Relaxed structures from a DFT study of Sb on Se's site in Zn4SeS3 (P-43m)

They can include metastable forms and reference structures, such as a clean host or a free molecule. Learned potentials proposed many of the starting structures, and made any amorphous part.

A periodic cell (S18SbSe5Zn24, charge +4, atomic moments summing to 0.5 μB), relaxed in r2SCAN:
48
Lattice="-5.4591 -5.4591 5.4591 -5.4591 5.4591 5.4591 -5.4591 0 -10.9182" pbc="T T T"
Zn -6.901 1.308 -6.877
S -8.516 -3.084 -5.546
Se -5.495 -0.047 -5.514
S -8.2 2.648 -5.476
Zn -9.569 1.329 -4.131
Zn -4.117 1.353 -4.083
Zn -6.622 -1.112 -3.768
Zn -8.867 -3.181 -3.207
S -2.784 -0.055 -2.759
S -10.975 2.689 -2.812
S -8.286 -0.024 -2.711
S -5.501 2.672 -2.746
S -11.005 -2.677 -2.648
Zn -12.297 1.274 -1.517
Zn -4.088 -1.38 -1.366
Zn -6.9 1.396 -1.382
Zn -9.629 3.949 -1.405
Zn -9.643 -1.291 -1.271
Zn -6.659 -3.818 -1.137
S -8.289 -2.728 -0.019
Se -5.531 -0.036 -0.017
S -8.233 2.732 -0.044
Se -11.004 0.073 0.071
Sb -15.398 0.344 0.38
Zn -12.267 -1.506 1.333
Zn -6.929 -1.383 1.386
Zn -9.477 1.394 1.384
Zn -4.171 1.358 1.371
Zn -6.913 4.029 1.375
Zn -1.756 -1.682 1.611
S -13.957 -0.077 2.41
S -5.523 -2.818 2.654
S -8.228 -0.02 2.723
S -2.81 -0.038 2.72
S -10.925 2.709 2.721
S -5.522 2.724 2.726
Zn -7.201 -3.836 3.786
Zn -3.869 3.821 3.826
Zn -9.554 -1.429 4.003
Zn -4.234 -1.43 3.975
Zn -6.883 1.351 4.035
Se -10.989 -0.087 5.4
Se -5.499 -0.046 5.42
S -8.239 2.681 5.405
S -8.251 -2.777 5.469
Zn -6.869 -1.443 6.772
Zn -9.589 1.317 6.762
S -8.216 -0.038 8.088

A periodic cell (S18SbSe5Zn24, charge +5), relaxed in HSE06:
48
Lattice="-5.4591 -5.4591 5.4591 -5.4591 5.4591 5.4591 -5.4591 0 -10.9182" pbc="T T T"
S -8.15 -0.002 -8.133
Zn -9.224 3.782 -6.984
Zn -9.39 -1.301 -6.675
Zn -6.821 1.334 -6.721
S -8.175 -2.802 -5.444
Se -5.442 -0.081 -5.383
Se -10.921 -0.038 -5.39
S -8.169 2.668 -5.356
Zn -12.261 -1.391 -3.964
Zn -6.877 -1.421 -4.005
Zn -9.511 1.338 -3.996
Zn -9.287 -3.864 -3.787
Zn -12.489 3.786 -3.707
S -10.963 -2.818 -2.687
S -8.183 -0.046 -2.685
S -10.853 2.686 -2.651
S -13.599 -0.022 -2.621
S -2.675 0.052 -2.575
S -5.555 2.724 -2.614
Zn -9.637 -1.33 -1.481
Zn -12.204 1.347 -1.289
Zn -6.926 1.341 -1.322
Zn -9.499 4.027 -1.313
Zn -4.211 -1.56 -1.223
S -8.196 -2.764 0.049
Se -10.876 -0.065 0.098
Se -5.459 -0.008 0.069
S -8.193 2.7 0.076
Zn -6.881 -4.131 1.334
Zn -9.792 -3.928 1.378
Zn -12.326 -1.41 1.435
Zn -7.006 -1.207 1.406
Zn -9.522 1.39 1.444
Zn -6.781 3.859 1.411
Zn -4.119 1.319 1.525
S -13.68 -0.066 2.763
S -8.217 0.047 2.846
S -10.915 2.712 2.751
S -5.548 -2.833 2.855
S -5.445 2.705 2.854
Zn -9.45 -1.517 3.939
Zn -12.282 1.322 3.933
Zn -6.831 1.357 4.168
Sb -6.613 -4.341 4.541
S -8.203 -2.764 5.533
Se -10.86 -0.069 5.487
S -8.151 2.737 5.53
Zn -9.353 1.286 6.879

A periodic cell (S18SbSe5Zn24, charge +4, net moment 1 μB), relaxed in HSE06:
48
Lattice="-5.4591 -5.4591 5.4591 -5.4591 5.4591 5.4591 -5.4591 0 -10.9182" pbc="T T T"
S -8.211 -0.001 -8.078
Zn -9.229 3.805 -7.012
Zn -9.491 -1.402 -6.724
Zn -6.842 1.328 -6.723
S -8.169 -2.79 -5.445
Se -5.438 -0.067 -5.37
Se -10.92 -0.049 -5.389
S -8.18 2.691 -5.365
Zn -12.253 -1.411 -3.969
Zn -6.882 -1.418 -4.001
Zn -9.544 1.363 -4.004
Zn -9.268 -3.858 -3.791
S -10.941 -2.821 -2.665
S -13.608 -0.013 -2.667
S -8.203 -0.032 -2.693
S -10.921 2.758 -2.728
S -5.531 2.753 -2.633
S -2.68 -0.005 -2.547
Zn -9.58 -1.364 -1.426
Zn -6.934 1.379 -1.358
Zn -12.23 1.379 -1.35
Zn -9.537 4.022 -1.34
Zn -4.232 -1.575 -1.244
Se -5.441 0.053 0
S -8.134 -2.779 0.085
Se -10.889 -0.034 0.051
S -8.217 2.706 0.062
Zn -9.75 -3.919 1.378
Zn -12.314 -1.385 1.417
Zn -6.81 -1.237 1.449
Zn -9.519 1.367 1.448
Zn -6.806 3.874 1.411
Zn -6.818 -4.109 1.527
Zn -4.136 1.333 1.544
Zn -1.594 -1.511 1.596
S -5.412 -2.72 2.708
S -13.678 -0.069 2.764
S -8.186 0 2.804
S -10.946 2.675 2.751
S -5.469 2.715 2.864
Zn -9.414 -1.525 3.984
Zn -12.291 1.296 4.004
Zn -6.841 1.32 4.149
Sb -6.736 -4.668 4.825
Se -10.857 -0.071 5.512
S -8.15 2.72 5.467
S -8.187 -2.82 5.581
Zn -9.381 1.392 6.898

A periodic cell (S18SbSe5Zn24, charge +3), relaxed in HSE06:
48
Lattice="-5.4591 -5.4591 5.4591 -5.4591 5.4591 5.4591 -5.4591 0 -10.9182" pbc="T T T"
Zn -9.655 -1.503 -6.675
Zn -7.001 1.254 -6.742
S -8.06 -2.693 -5.479
Se -5.415 -0.002 -5.492
S -8.231 2.73 -5.421
Zn -6.727 -1.372 -4.043
Zn -9.59 1.395 -4.042
Zn -8.952 -3.808 -3.785
S -11.056 -3.117 -2.949
S -2.734 -0.064 -2.792
S -8.145 0.019 -2.808
S -10.944 2.783 -2.768
S -13.665 0.006 -2.682
Zn -4.05 -1.43 -1.379
Zn -12.235 1.401 -1.43
Zn -6.854 1.436 -1.45
Zn -9.526 4.027 -1.408
Zn -9.174 -1.178 -1.192
Se -5.458 0.029 -0.088
S -8.102 -2.798 -0.024
Se -10.893 -0.037 -0.042
S -8.188 2.709 -0.045
Zn -9.504 -4.078 1.337
Zn -6.818 -1.347 1.299
Zn -6.867 4.009 1.332
Zn -12.268 -1.435 1.351
Zn -9.494 1.4 1.367
Zn -4.215 1.258 1.531
Zn -1.59 -1.354 1.583
S -5.376 -2.649 2.596
S -10.885 -2.769 2.664
S -8.122 0.008 2.681
S -10.864 2.697 2.73
S -13.542 -0.083 2.771
S -5.522 2.735 2.765
S -2.962 -0.069 2.945
Zn -7.002 -3.832 3.502
Zn -9.647 -1.245 3.794
Zn -3.872 3.827 3.854
Zn -12.173 1.338 4.086
Zn -6.878 1.386 4.116
Se -10.816 -0.083 5.497
Se -5.543 -0.03 5.54
S -8.145 2.774 5.48
S -8.059 -3.069 5.577
Sb -6.073 -4.589 5.992
Zn -9.447 1.4 6.806
Zn -6.93 -1.383 6.885

A periodic cell (S18SbSe5Zn24, charge +2, net moment 1 μB), relaxed in HSE06:
48
Lattice="-5.4591 -5.4591 5.4591 -5.4591 5.4591 5.4591 -5.4591 0 -10.9182" pbc="T T T"
S -8.207 -0.021 -8.137
Zn -9.532 -1.377 -6.814
Zn -6.866 1.345 -6.826
S -8.173 -2.739 -5.484
S -8.189 2.718 -5.47
Se -10.907 -0.009 -5.439
Se -5.436 -0.041 -5.433
Zn -12.292 -1.378 -4.072
Zn -9.527 1.409 -4.069
Zn -6.853 -1.401 -4.021
Zn -9.323 -3.825 -3.866
S -8.202 0.004 -2.754
S -10.964 -2.761 -2.726
S -13.594 -0.009 -2.745
S -10.909 2.733 -2.725
S -2.234 -0.238 -2.239
Zn -6.863 -4.075 -1.43
Zn -9.539 -1.359 -1.439
Zn -12.282 1.376 -1.404
Zn -6.9 1.39 -1.41
Zn -9.507 4.033 -1.387
Zn -4.049 -1.537 -1.298
S -8.167 -2.691 -0.051
Se -5.443 -0.008 -0.09
Se -10.919 -0.014 -0.005
S -8.188 2.725 0.022
Zn -9.805 -3.718 1.121
Zn -6.863 -1.313 1.33
Zn -12.351 -1.377 1.359
Zn -4.034 1.279 1.359
Zn -9.528 1.388 1.387
Zn -6.761 3.922 1.409
Zn -1.578 -1.536 1.536
S -5.409 -2.639 2.646
S -13.688 -0.02 2.703
S -8.208 -0.015 2.711
S -5.41 2.564 2.7
S -10.9 2.717 2.733
S -10.972 -2.683 2.753
Zn -7.086 -3.503 3.836
Zn -9.59 -1.311 4.052
Zn -6.859 1.317 4.06
Sb -5.933 5.147 4.995
S -8.283 -2.642 5.509
Se -11.006 -0.01 5.478
S -8.222 2.557 5.512
Zn -9.566 1.278 6.892
Zn -9.384 -1.526 9.338

A periodic cell (S18SbSe5Zn24, charge +1, net moment 2 μB), relaxed in HSE06:
48
Lattice="-5.4591 -5.4591 5.4591 -5.4591 5.4591 5.4591 -5.4591 0 -10.9182" pbc="T T T"
Zn -6.828 1.366 -6.867
S -8.131 -2.699 -5.498
Se -5.435 -0.009 -5.476
S -8.127 2.697 -5.457
Zn -12.275 -1.403 -4.099
Zn -6.827 -1.365 -4.053
Zn -9.507 1.401 -4.073
Zn -9.283 -3.925 -3.942
S -10.901 -2.756 -2.76
S -13.565 0.028 -2.791
S -10.909 2.774 -2.78
S -8.188 0.004 -2.74
S -2.776 -0.028 -2.749
S -5.451 2.72 -2.724
Zn -14.755 -1.453 -1.501
Zn -6.839 -4.044 -1.377
Zn -9.505 -1.391 -1.405
Zn -4.107 -1.407 -1.393
Zn -12.264 1.409 -1.425
Zn -6.86 1.394 -1.399
Zn -9.506 4.048 -1.396
S -8.189 -2.725 -0.003
Se -10.905 0.004 -0.018
Se -5.472 0 0.015
S -8.187 2.719 -0.002
Zn -9.539 -4.044 1.373
Zn -12.27 -1.409 1.385
Zn -6.872 -1.394 1.403
Zn -9.516 1.395 1.396
Zn -4.112 1.411 1.417
Zn -6.868 4.047 1.393
Zn -1.623 -1.456 1.506
S -13.599 -0.029 2.742
S -8.188 0.004 2.735
S -10.927 2.72 2.718
S -5.476 -2.76 2.759
S -2.812 0.029 2.786
S -5.464 2.772 2.772
Zn -7.098 -3.927 3.949
Zn -9.553 -1.361 4.046
Zn -4.103 -1.405 4.093
Zn -6.867 1.403 4.066
Sb -5.455 5.404 5.447
S -8.251 -2.689 5.492
Se -10.941 -0.006 5.473
Se -5.458 0.019 5.455
S -8.245 2.703 5.451
Zn -9.547 1.367 6.864

A periodic cell (S18SbSe5Zn24, net moment 1 μB), relaxed in HSE06:
48
Lattice="-5.4591 -5.4591 5.4591 -5.4591 5.4591 5.4591 -5.4591 0 -10.9182" pbc="T T T"
Zn -6.853 1.405 -6.867
Zn -9.556 -1.428 -6.817
Se -5.477 -0.008 -5.485
S -8.171 2.736 -5.47
S -8.18 -2.737 -5.445
Zn -12.27 -1.425 -4.097
Zn -6.857 -1.389 -4.06
Zn -9.518 1.42 -4.076
Zn -9.404 -4.072 -3.922
S -13.556 0.024 -2.803
S -2.814 -0.035 -2.825
S -10.896 -2.717 -2.709
S -5.465 -2.728 -2.729
S -8.189 0.017 -2.743
S -10.919 2.749 -2.738
Zn -9.512 -1.366 -1.395
Zn -4.072 -1.401 -1.405
Zn -12.301 1.408 -1.392
Zn -6.853 1.401 -1.411
Zn -9.512 4.053 -1.391
Zn -6.82 -4.039 -1.348
S -8.187 -2.705 0.001
Sb -16.351 0.008 -0.009
Se -10.911 0.012 0.008
Se -5.467 -0.006 -0.012
S -8.188 2.71 -0.005
Zn -9.56 -4.04 1.344
Zn -12.31 -1.395 1.394
Zn -6.858 -1.384 1.407
Zn -9.518 1.403 1.409
Zn -4.077 1.397 1.375
Zn -6.857 4.046 1.382
Zn -1.541 -1.389 1.516
S -10.913 -2.726 2.721
S -5.477 -2.745 2.734
S -8.184 0.011 2.739
S -5.455 2.726 2.707
S -13.562 -0.026 2.817
S -2.817 0.028 2.797
Zn -7.013 -4.077 3.938
Zn -9.526 -1.385 4.054
Zn -6.848 1.416 4.062
S -8.201 -2.725 5.446
Se -10.899 -0.002 5.482
Se -5.456 0.015 5.455
S -8.2 2.737 5.456
Zn -9.514 1.399 6.868
Zn -9.405 -1.391 9.392

A periodic cell (S18SbSe5Zn24, charge -1), relaxed in HSE06:
48
Lattice="-5.4591 -5.4591 5.4591 -5.4591 5.4591 5.4591 -5.4591 0 -10.9182" pbc="T T T"
Zn -6.844 1.382 -6.893
Zn -9.526 -1.402 -6.849
Se -5.437 0.002 -5.489
S -8.145 2.683 -5.465
S -8.149 -2.684 -5.448
Zn -6.83 -1.369 -4.065
Zn -9.519 1.412 -4.066
Zn -9.49 -4.018 -4.028
S -13.616 -0.009 -2.751
S -2.766 0.007 -2.775
S -10.908 -2.68 -2.695
S -5.46 -2.722 -2.725
S -8.181 0.008 -2.731
S -10.917 2.678 -2.688
Zn -6.851 -4.046 -1.376
Zn -9.526 -1.359 -1.383
Zn -4.033 -1.406 -1.408
Zn -12.336 1.382 -1.376
Zn -6.854 1.411 -1.414
Zn -9.509 4.045 -1.42
S -8.188 -2.698 -0.002
Se -10.927 0.005 0.036
Se -5.448 0.005 -0.041
S -8.187 2.717 -0.004
Zn -9.527 -4.045 1.372
Zn -12.344 -1.405 1.404
Zn -6.85 -1.36 1.38
Zn -9.522 1.413 1.408
Zn -4.041 1.385 1.372
Zn -6.867 4.045 1.417
S -10.916 -2.721 2.72
S -5.467 -2.681 2.69
S -8.196 0.008 2.725
S -2.761 -0.008 2.746
S -5.459 2.68 2.685
S -13.611 0.007 2.769
Zn -6.888 -4.02 4.023
Zn -4.033 4.016 4.03
Zn -9.545 -1.369 4.062
Zn -6.858 1.41 4.062
S -8.226 -2.685 5.443
Sb -5.459 -5.458 5.456
Se -10.94 0.002 5.484
Se -5.457 0.003 5.457
S -8.23 2.683 5.458
Zn -6.85 -1.401 6.845
Zn -9.532 1.383 6.889
Zn -6.884 4.016 6.886

A periodic cell (S18SbSe5Zn24, net moment 1 μB), relaxed in HSE06:
48
Lattice="-5.4591 -5.4591 5.4591 -5.4591 5.4591 5.4591 -5.4591 0 -10.9182" pbc="T T T"
Zn -6.833 1.4 -6.871
Zn -9.546 -1.42 -6.816
Se -10.911 0.02 -5.461
Se -5.456 -0.015 -5.485
S -8.156 2.724 -5.479
S -8.163 -2.716 -5.45
Zn -12.268 -1.415 -4.087
Zn -6.848 -1.379 -4.059
Zn -9.505 1.422 -4.082
Zn -9.423 -4.04 -3.939
S -13.564 0.019 -2.788
S -2.808 -0.032 -2.809
S -10.921 2.765 -2.766
S -10.89 -2.693 -2.696
S -5.463 -2.729 -2.734
S -8.185 0.019 -2.74
Zn -6.827 -4.034 -1.356
Zn -9.506 -1.356 -1.381
Zn -4.077 -1.406 -1.41
Zn -12.298 1.417 -1.399
Zn -6.851 1.404 -1.408
Zn -9.503 4.058 -1.407
S -8.183 -2.705 0.01
Sb -16.322 0.013 -0.008
Se -10.912 0.022 0.011
Se -5.468 -0.017 -0.015
S -8.187 2.72 -0.008
Zn -9.556 -4.037 1.352
Zn -12.313 -1.392 1.39
Zn -6.85 -1.396 1.419
Zn -9.513 1.408 1.405
Zn -4.08 1.385 1.374
Zn -6.856 4.044 1.388
Zn -1.569 -1.411 1.477
S -10.912 -2.72 2.726
S -8.187 0.005 2.734
S -5.46 2.706 2.696
S -5.472 -2.766 2.759
S -13.567 -0.01 2.802
S -2.799 0.023 2.783
Zn -7.041 -4.063 3.973
Zn -9.533 -1.376 4.058
Zn -6.847 1.407 4.055
S -8.219 2.712 5.448
S -8.215 -2.714 5.461
Se -10.917 0 5.478
Zn -9.522 1.378 6.875
Zn -9.427 -1.416 9.404

A periodic cell (S18SbSe5Zn24, charge +3, net moment 2 μB), relaxed in HSE06:
48
Lattice="-5.4591 -5.4591 5.4591 -5.4591 5.4591 5.4591 -5.4591 0 -10.9182" pbc="T T T"
Zn -6.947 1.268 -6.821
S -8.055 -2.666 -5.542
Se -5.404 0.028 -5.516
S -8.172 2.722 -5.466
Se -10.936 0.004 -5.436
Sb -11.291 -4.884 -4.888
Zn -6.725 -1.35 -4.071
Zn -9.524 1.388 -4.079
Zn -8.884 -3.851 -3.852
S -11.084 -3.14 -3.15
S -8.127 0.023 -2.804
S -10.868 2.746 -2.751
S -13.626 0.013 -2.715
S -2.762 -0.036 -2.75
Zn -4.088 -1.395 -1.386
Zn -12.215 1.373 -1.428
Zn -6.832 1.435 -1.419
Zn -9.483 4.048 -1.38
Zn -9.126 -1.124 -1.14
S -8.121 -2.777 0.014
Se -10.885 -0.028 -0.022
Se -5.5 -0.016 -0.022
S -8.18 2.712 -0.014
Zn -9.523 -4.055 1.38
Zn -12.237 -1.45 1.37
Zn -6.837 -1.39 1.42
Zn -9.492 1.404 1.398
Zn -4.199 1.391 1.391
Zn -6.885 4.057 1.368
Zn -1.667 -1.657 1.65
S -5.454 -2.762 2.744
S -10.891 -2.749 2.706
S -8.178 -0.003 2.72
S -10.887 2.723 2.714
S -13.508 -0.076 2.779
S -2.871 -0.028 2.752
S -5.519 2.754 2.772
Zn -7.157 -3.835 3.805
Zn -3.826 3.822 3.818
Zn -9.578 -1.34 3.986
Zn -4.155 -1.439 4.127
Zn -12.199 1.403 4.095
Zn -6.886 1.368 4.078
S -8.324 -2.716 5.45
Se -10.903 -0.032 5.49
S -8.217 2.712 5.457
Zn -6.959 -1.355 6.744
Zn -9.542 1.364 6.85

A periodic cell (S18SbSe5Zn24, charge +2, net moment 3 μB), relaxed in HSE06:
48
Lattice="-5.4591 -5.4591 5.4591 -5.4591 5.4591 5.4591 -5.4591 0 -10.9182" pbc="T T T"
Zn -6.826 1.375 -6.838
S -8.17 -2.713 -5.491
Se -5.448 -0.011 -5.457
S -8.17 2.722 -5.444
Zn -9.503 1.371 -4.057
Zn -6.834 -1.376 -4.038
Zn -9.289 -3.838 -3.841
S -10.939 -2.714 -2.719
S -13.63 0.028 -2.745
S -8.181 0 -2.729
S -2.748 -0.019 -2.745
S -10.892 2.72 -2.725
S -5.458 2.73 -2.729
Zn -6.834 -4.037 -1.38
Zn -9.49 -1.374 -1.379
Zn -4.102 -1.393 -1.403
Zn -12.28 1.375 -1.37
Zn -6.863 1.412 -1.407
Zn -9.505 4.061 -1.372
S -8.189 -2.733 -0.001
Se -10.895 -0.002 0.008
Se -5.48 -0.003 -0.012
S -8.188 2.726 -0.004
Zn -9.544 -4.038 1.378
Zn -12.276 -1.392 1.398
Zn -6.886 -1.375 1.376
Zn -9.511 1.412 1.403
Zn -4.096 1.375 1.367
Zn -6.873 4.06 1.368
Zn -1.614 -1.614 1.614
S -5.434 -2.714 2.715
S -13.628 -0.018 2.742
S -8.196 -0.002 2.725
S -2.747 0.025 2.737
S -10.919 2.728 2.724
S -5.485 2.721 2.72
Zn -7.087 -3.837 3.835
Zn -9.543 -1.377 4.034
Zn -4.089 -1.374 4.088
Zn -6.874 1.372 4.052
S -8.204 2.723 5.439
Sb -5.458 -5.437 5.455
S -8.206 -2.712 5.485
Se -10.93 -0.014 5.453
Se -5.46 0.031 5.457
Zn -6.828 -1.374 6.827
Zn -9.551 1.375 6.832
Zn -9.301 -1.615 9.299

A periodic cell (S18SbSe5Zn24, charge +5), relaxed in DD-RSH-CAM:
48
Lattice="-5.4591 -5.4591 5.4591 -5.4591 5.4591 5.4591 -5.4591 0 -10.9182" pbc="T T T"
S -8.154 0 -8.138
Zn -9.231 3.804 -6.958
Zn -9.402 -1.31 -6.697
Zn -6.826 1.333 -6.723
S -8.188 -2.808 -5.456
Se -5.442 -0.079 -5.38
Se -10.916 -0.043 -5.394
S -8.173 2.662 -5.352
Zn -4.336 1.529 -4.067
Zn -12.259 -1.384 -3.958
Zn -6.887 -1.433 -4.015
Zn -9.509 1.325 -3.991
Zn -9.306 -3.882 -3.811
Zn -12.467 3.809 -3.72
S -10.966 -2.827 -2.695
S -8.185 -0.064 -2.683
S -10.851 2.684 -2.656
S -13.604 -0.018 -2.621
S -2.663 0.041 -2.579
S -5.558 2.728 -2.604
Zn -9.627 -1.358 -1.477
Zn -12.201 1.346 -1.293
Zn -6.929 1.328 -1.322
Zn -9.497 4.026 -1.315
Zn -4.201 -1.545 -1.245
S -8.195 -2.77 0.054
Se -10.873 -0.076 0.089
Se -5.455 -0.015 0.077
S -8.194 2.695 0.074
Zn -6.871 -4.129 1.337
Zn -12.328 -1.412 1.437
Zn -7.015 -1.198 1.407
Zn -9.529 1.389 1.444
Zn -6.779 3.852 1.411
Zn -4.125 1.328 1.535
S -10.919 2.714 2.75
S -5.54 -2.837 2.85
S -13.686 -0.064 2.755
S -8.222 0.052 2.855
S -5.44 2.721 2.869
Zn -12.285 1.323 3.927
Zn -9.449 -1.517 3.955
Zn -6.828 1.362 4.173
Sb -6.624 -4.324 4.548
Se -10.855 -0.061 5.493
S -8.14 2.761 5.523
S -8.199 -2.762 5.555
Zn -9.334 1.303 6.871

A periodic cell (S18SbSe5Zn24, charge +4, net moment 1 μB), relaxed in DD-RSH-CAM:
48
Lattice="-5.4591 -5.4591 5.4591 -5.4591 5.4591 5.4591 -5.4591 0 -10.9182" pbc="T T T"
S -8.209 0.006 -8.083
Zn -9.241 3.829 -6.984
Zn -9.49 -1.4 -6.74
Zn -6.846 1.325 -6.715
S -8.176 -2.798 -5.457
Se -10.916 -0.052 -5.39
Se -5.434 -0.068 -5.363
S -8.182 2.693 -5.358
Zn -12.251 -1.411 -3.964
Zn -6.889 -1.427 -4.01
Zn -9.542 1.36 -3.998
Zn -9.288 -3.879 -3.816
S -10.946 -2.836 -2.669
S -13.608 -0.009 -2.662
S -8.203 -0.043 -2.691
S -10.922 2.767 -2.741
S -5.533 2.761 -2.623
S -2.663 0.007 -2.538
Zn -9.573 -1.389 -1.426
Zn -12.218 1.382 -1.359
Zn -6.937 1.372 -1.357
Zn -4.222 -1.557 -1.262
Zn -9.542 4.019 -1.34
Se -10.884 -0.045 0.042
Se -5.439 0.052 0.006
S -8.139 -2.783 0.086
S -8.223 2.702 0.062
Zn -9.751 -3.925 1.399
Zn -12.313 -1.383 1.42
Zn -6.822 -1.226 1.444
Zn -9.527 1.363 1.448
Zn -6.812 3.868 1.413
Zn -6.815 -4.112 1.508
Zn -4.131 1.345 1.547
Zn -1.57 -1.476 1.57
S -5.43 -2.724 2.717
S -13.688 -0.072 2.763
S -8.194 0.005 2.809
S -10.947 2.679 2.751
S -5.468 2.726 2.874
Zn -9.406 -1.529 3.999
Zn -12.295 1.293 3.994
Zn -6.843 1.325 4.157
Sb -6.744 -4.684 4.844
Se -10.855 -0.071 5.514
S -8.151 2.736 5.467
S -8.157 -2.833 5.574
Zn -9.369 1.402 6.898

A periodic cell (S18SbSe5Zn24, charge +3), relaxed in DD-RSH-CAM:
48
Lattice="-5.4591 -5.4591 5.4591 -5.4591 5.4591 5.4591 -5.4591 0 -10.9182" pbc="T T T"
Zn -9.662 -1.512 -6.668
Zn -7.005 1.267 -6.736
S -8.047 -2.688 -5.486
Se -5.411 0.004 -5.501
S -8.239 2.741 -5.414
Zn -6.716 -1.368 -4.049
Zn -9.592 1.391 -4.047
Zn -8.935 -3.797 -3.778
S -11.049 -3.104 -2.942
S -2.731 -0.069 -2.788
S -8.151 0.008 -2.82
S -10.941 2.788 -2.778
S -13.676 0.015 -2.667
Zn -6.863 1.434 -1.462
Zn -4.052 -1.433 -1.382
Zn -12.227 1.402 -1.434
Zn -9.526 4.025 -1.411
Zn -9.194 -1.206 -1.216
Se -10.893 -0.047 -0.05
Se -5.458 0.037 -0.103
S -8.1 -2.809 -0.03
S -8.193 2.702 -0.047
Zn -9.5 -4.086 1.338
Zn -6.818 -1.343 1.282
Zn -6.872 4.006 1.329
Zn -12.261 -1.438 1.356
Zn -9.497 1.389 1.367
Zn -4.225 1.264 1.53
Zn -1.6 -1.353 1.593
S -5.367 -2.638 2.578
S -10.877 -2.774 2.667
S -8.118 0 2.68
S -10.868 2.688 2.73
S -13.538 -0.089 2.774
S -5.527 2.744 2.772
S -2.972 -0.059 2.952
Zn -7 -3.82 3.491
Zn -9.619 -1.272 3.817
Zn -3.909 3.862 3.891
Zn -12.163 1.319 4.095
Zn -6.877 1.382 4.112
Se -10.8 -0.099 5.506
Se -5.553 -0.035 5.544
S -8.136 2.78 5.474
S -8.059 -3.066 5.572
Sb -6.07 -4.563 6.001
Zn -9.438 1.402 6.802
Zn -6.943 -1.376 6.899

A periodic cell (S18SbSe5Zn24, charge +2, net moment 1 μB), relaxed in DD-RSH-CAM:
48
Lattice="-5.4591 -5.4591 5.4591 -5.4591 5.4591 5.4591 -5.4591 0 -10.9182" pbc="T T T"
S -8.204 -0.017 -8.127
Zn -9.531 -1.38 -6.811
Zn -6.858 1.34 -6.814
S -8.172 -2.745 -5.488
S -8.184 2.718 -5.465
Se -10.908 -0.012 -5.436
Se -5.427 -0.045 -5.421
Zn -12.29 -1.381 -4.065
Zn -9.531 1.412 -4.07
Zn -6.86 -1.405 -4.025
Zn -9.347 -3.849 -3.893
S -8.207 0.004 -2.757
S -10.964 -2.77 -2.726
S -13.591 -0.001 -2.743
S -10.907 2.741 -2.724
S -2.249 -0.224 -2.248
Zn -6.871 -4.075 -1.438
Zn -9.539 -1.369 -1.441
Zn -12.273 1.376 -1.401
Zn -6.904 1.392 -1.415
Zn -9.505 4.036 -1.386
Zn -4.061 -1.542 -1.304
Se -5.433 0.003 -0.1
S -8.165 -2.696 -0.047
Se -10.91 -0.018 -0.001
S -8.193 2.721 0.02
Zn -9.784 -3.738 1.145
Zn -6.852 -1.306 1.315
Zn -12.344 -1.379 1.364
Zn -4.027 1.275 1.357
Zn -9.523 1.381 1.391
Zn -6.766 3.919 1.406
Zn -1.583 -1.536 1.543
S -5.405 -2.628 2.638
S -13.692 -0.02 2.697
S -8.201 -0.026 2.713
S -5.41 2.564 2.701
S -10.905 2.711 2.722
S -10.964 -2.683 2.762
Zn -7.104 -3.477 3.817
Zn -9.596 -1.302 4.065
Zn -6.858 1.316 4.062
Sb -5.925 5.168 4.996
S -8.287 -2.634 5.515
Se -11.021 -0.002 5.484
S -8.225 2.559 5.508
Zn -9.572 1.277 6.895
Zn -9.372 -1.528 9.335

A periodic cell (S18SbSe5Zn24, charge +1, net moment 2 μB), relaxed in DD-RSH-CAM:
48
Lattice="-5.4591 -5.4591 5.4591 -5.4591 5.4591 5.4591 -5.4591 0 -10.9182" pbc="T T T"
Zn -6.82 1.354 -6.873
S -8.133 -2.699 -5.505
Se -5.428 -0.014 -5.476
S -8.115 2.695 -5.466
Zn -12.267 -1.405 -4.104
Zn -6.831 -1.365 -4.056
Zn -9.505 1.411 -4.077
Zn -9.274 -3.919 -3.939
S -10.899 -2.76 -2.763
S -13.557 0.025 -2.791
S -10.915 2.78 -2.786
S -8.193 0.006 -2.744
S -2.776 -0.029 -2.747
S -5.447 2.722 -2.721
Zn -14.749 -1.447 -1.498
Zn -6.843 -4.044 -1.379
Zn -9.507 -1.393 -1.407
Zn -4.106 -1.408 -1.393
Zn -12.258 1.408 -1.425
Zn -6.862 1.394 -1.402
Zn -9.505 4.044 -1.401
S -8.189 -2.723 -0.002
Se -10.902 0.001 -0.016
Se -5.474 -0.002 0.012
S -8.186 2.72 -0.002
Zn -9.536 -4.045 1.374
Zn -12.27 -1.41 1.385
Zn -6.869 -1.396 1.406
Zn -9.514 1.396 1.398
Zn -4.119 1.409 1.417
Zn -6.868 4.045 1.398
Zn -1.629 -1.45 1.502
S -13.6 -0.031 2.741
S -8.184 0.007 2.738
S -10.929 2.722 2.717
S -5.478 -2.766 2.762
S -2.817 0.025 2.785
S -5.458 2.777 2.777
Zn -7.107 -3.923 3.949
Zn -9.55 -1.36 4.05
Zn -4.112 -1.405 4.097
Zn -6.867 1.411 4.07
Sb -5.457 5.411 5.448
S -8.251 -2.692 5.499
Se -10.948 -0.009 5.471
Se -5.458 0.029 5.457
S -8.254 2.701 5.459
Zn -9.553 1.356 6.869
